Relaxed structures from a DFT study of the aqueous cleavage of the Si-N bond of Si(OSiH3)2(OH)-NHSiH3 (a cluster model of silicon oxynitride) by F⁻; 3 further explicit waters

They can include metastable forms and fragments. Learned potentials proposed many of the starting structures.

The reactants' complex (1 F, 17 H, 1 N, 6 O and 4 Si atoms, charge -1, singlet), relaxed in B3LYP-D4 in a continuum of water:
29
pbc="F F F"
O 0.257 2.021 -0.843
Si 0.577 0.909 0.28
O -0.651 0.73 1.338
Si -1.448 -0.236 2.403
O 0.755 -0.593 -0.396
Si 2.022 -1.486 -0.979
N 2.007 1.377 1.088
Si 2.653 0.77 2.574
F -1.457 1.619 -2.598
O -3.296 0.456 -1.181
O -1.767 -1.843 -1.013
O -0.86 -0.771 -3.597
H -0.443 1.854 -1.568
H -0.967 -1.633 2.295
H -1.209 0.263 3.778
H -2.897 -0.179 2.101
H 1.454 -2.722 -1.56
H 2.755 -0.723 -2.018
H 2.948 -1.824 0.128
H 2.547 2.108 0.623
H 4.053 0.303 2.408
H 2.643 1.79 3.655
H 1.8 -0.372 2.985
H -3.376 0.937 -0.344
H -2.623 0.966 -1.714
H -2.362 -1.055 -1.001
H -0.907 -1.493 -0.713
H -1.051 0.147 -3.281
H -1.154 -1.323 -2.847

The products' complex (1 F, 17 H, 1 N, 6 O and 4 Si atoms, charge -1, singlet), relaxed in B3LYP-D4 in a continuum of water:
29
pbc="F F F"
O -0.691 -0.113 1.912
Si -1.832 -0.627 0.968
O -1.536 -2.031 0.184
Si -0.536 -3.094 -0.558
O -2.319 0.473 -0.143
Si -2.715 0.762 -1.709
N 1.17 2.121 -1.237
Si 1.496 0.442 -1.552
F -3.194 -0.96 1.801
O 0.353 2.315 1.509
O 2.737 1.301 2.584
O 1.619 -1.278 2.372
H -0.088 1.431 1.661
H 0.881 -2.815 -0.217
H -0.887 -4.463 -0.111
H -0.71 -2.998 -2.027
H -1.791 1.779 -2.266
H -2.616 -0.483 -2.509
H -4.103 1.28 -1.77
H 0.426 2.545 -1.795
H 0.208 -0.281 -1.485
H 2.418 -0.057 -0.506
H 2.104 0.162 -2.883
H 1.977 2.747 -1.247
H 0.598 2.295 0.551
H 1.945 1.767 2.226
H 2.467 0.357 2.536
H 1.901 -1.695 1.544
H 0.717 -0.882 2.167

An intermediate (1 F, 17 H, 1 N, 6 O and 4 Si atoms, charge -1, singlet), relaxed in B3LYP-D4 in a continuum of water:
29
pbc="F F F"
O 0.89 0.236 -1.391
Si 0.116 0.7 0.042
O -1.45 0.331 -0.652
Si -2.059 -0.176 -2.072
O -0.049 -0.53 1.197
Si -1.423 -1.362 1.588
N -0.406 2.31 0.403
Si -1.97 2.955 0.079
F 1.7 1.08 0.735
O 4.02 -0.29 0.675
O 2.144 -2.303 1.237
O 1.254 -2.599 -1.442
H 1.842 0.41 -1.394
H -1.613 -1.55 -2.42
H -1.692 0.722 -3.2
H -3.542 -0.189 -1.962
H -1.061 -2.197 2.762
H -2.53 -0.459 1.981
H -1.876 -2.271 0.509
H 0.256 2.926 0.871
H -1.95 4.37 0.55
H -3.079 2.276 0.798
H -2.331 2.987 -1.363
H 3.232 0.297 0.711
H 4.586 0.002 1.406
H 1.41 -1.659 1.333
H 2.927 -1.729 1.094
H 1.046 -1.648 -1.547
H 1.612 -2.64 -0.528

An intermediate (1 F, 17 H, 1 N, 6 O and 4 Si atoms, charge -1, singlet), relaxed in B3LYP-D4 in a continuum of water:
29
pbc="F F F"
O 0.68 -1.729 0.446
Si 0.417 -0.533 -0.638
O -1.035 -0.45 -1.453
Si -1.537 -0.862 -2.962
O 1.518 0.706 -0.858
Si 2.68 1.033 -1.975
N -0.41 0.659 0.722
Si -0.642 2.359 0.211
F 1.143 -1.445 -1.91
O 1.124 0.436 3.291
O -2.608 -0.971 1.957
O -0.275 -1.693 2.837
H 0.303 -1.71 1.398
H -2.942 -0.401 -3.094
H -0.718 -0.198 -4.006
H -1.499 -2.33 -3.175
H 2.121 1.051 -3.349
H 3.213 2.381 -1.659
H 3.793 0.054 -1.913
H -1.298 0.229 1.034
H 0.553 3.127 0.614
H -1.833 2.886 0.919
H -0.866 2.437 -1.244
H 2.049 0.234 3.089
H -0.136 -2.525 3.31
H -2.876 -1.61 1.282
H -1.745 -1.342 2.346
H 0.634 -0.452 3.212
H 0.192 0.659 1.566

An intermediate (1 F, 17 H, 1 N, 6 O and 4 Si atoms, charge -1, singlet), relaxed in B3LYP-D4 in a continuum of water:
29
pbc="F F F"
O 0.75 0.944 0.325
Si 0.162 -0.511 0.002
O 1.083 -1.642 -0.814
Si 2.112 -2.818 -0.305
O -1.464 -0.854 0.198
Si -2.388 -1.347 1.462
N -0.433 0.107 -1.891
Si -1.929 1.084 -1.917
F 0.541 -1.234 1.534
O -0.457 2.276 2.277
O 3.228 0.98 1.269
O 0.91 2.956 -1.331
H 0.356 0.61 -2.308
H 1.404 -3.89 0.438
H 2.724 -3.412 -1.519
H 3.195 -2.268 0.549
H -2.08 -2.743 1.86
H -2.219 -0.457 2.639
H -3.802 -1.28 1.018
H -0.551 -0.74 -2.458
H -3.071 0.158 -2.053
H -2.034 1.891 -0.688
H -1.89 1.984 -3.095
H -0.01 1.748 1.55
H -1.069 1.65 2.691
H 3.507 0.053 1.311
H 2.284 0.943 0.925
H 0.302 3.627 -0.988
H 0.84 2.187 -0.681

A reactant or product on its own (11 H, 1 N, 3 O and 4 Si atoms, singlet), relaxed in B3LYP-D4 in a continuum of water:
19
pbc="F F F"
O -2.642 -0.299 -0.688
Si -1.043 -0.126 -0.378
N -0.275 1.007 -1.388
Si 0.816 2.27 -0.908
O -0.769 0.4 1.14
Si -0.181 0.034 2.635
O -0.471 -1.644 -0.534
Si 0.899 -2.505 -0.849
H -3.19 0.5 -0.712
H -0.459 0.936 -2.39
H 0.129 3.364 -0.174
H 1.883 1.741 -0.023
H 1.424 2.828 -2.14
H 0.655 1.166 3.096
H 0.636 -1.202 2.563
H -1.313 -0.168 3.57
H 1.018 -2.733 -2.309
H 0.794 -3.804 -0.147
H 2.089 -1.764 -0.366
